Relaxed point defects in Zr3Li4S8 (P4132)

Each is one defect in a periodic cell, named by the atoms that it adds and removes. Nearby atoms may have rearranged, and its site needn't be the most stable one. Unless it was free, the lattice is the bulk crystal's, which may come from another functional.

One S vacancy (Li16S31Zr12, net moment 0.9 μB), relaxed in r2SCAN:
59
Lattice="10.5069 0 0 0 10.5069 0 10.5069 10.5069 10.5069" pbc="T T T"
S 1.29 1.195 1.17
S 6.634 1.36 1.247
S 3.997 3.879 1.239
Li 9.18 6.649 1.193
S 9.163 3.881 1.347
Li 1.431 4.096 1.327
S 6.609 6.476 1.25
Li 3.959 6.571 1.308
S 9.311 9.23 1.253
Zr 9.122 11.767 1.267
Zr 6.493 3.927 1.367
S 11.783 6.668 1.406
S 3.792 9.228 1.352
Li 4.03 11.81 1.404
Zr 11.795 9.122 1.631
Li 6.47 6.53 3.844
S 9.269 11.856 3.829
S 6.634 3.956 3.88
S 11.767 3.961 3.889
Zr 4.094 9.185 3.902
Li 9.048 9.267 3.924
Li 6.576 11.817 3.93
Zr 11.886 6.413 3.986
S 9.255 6.497 3.98
S 14.389 6.637 3.99
S 6.546 9.152 3.982
S 11.847 9.151 4.021
S 14.372 11.721 4.007
Zr 9.166 14.362 4
Li 11.815 11.959 4.133
S 11.771 6.648 6.508
S 9.136 9.117 6.528
Li 11.653 9.195 6.462
S 14.488 9.215 6.525
Zr 14.46 11.884 6.518
Li 6.56 14.343 6.453
S 9.161 14.503 6.504
Li 11.83 14.494 6.525
S 6.606 6.596 6.591
Zr 6.623 9.246 6.583
S 17.006 11.749 6.609
S 14.486 14.378 6.622
Li 14.383 16.981 6.576
S 11.883 11.705 6.691
Zr 9.236 17.058 6.654
S 17.055 9.125 9.118
Zr 11.791 12.207 9.137
Li 9.213 14.484 9.089
S 19.633 17.07 9.131
Li 19.446 9.172 9.158
Li 17.195 11.735 9.172
S 9.312 11.81 9.224
S 14.347 11.809 9.154
Zr 14.431 14.497 9.184
S 17.069 14.464 9.23
S 11.853 14.597 9.204
S 14.487 17.068 9.155
Zr 17.005 17.056 9.249
Li 14.7 19.606 9.344
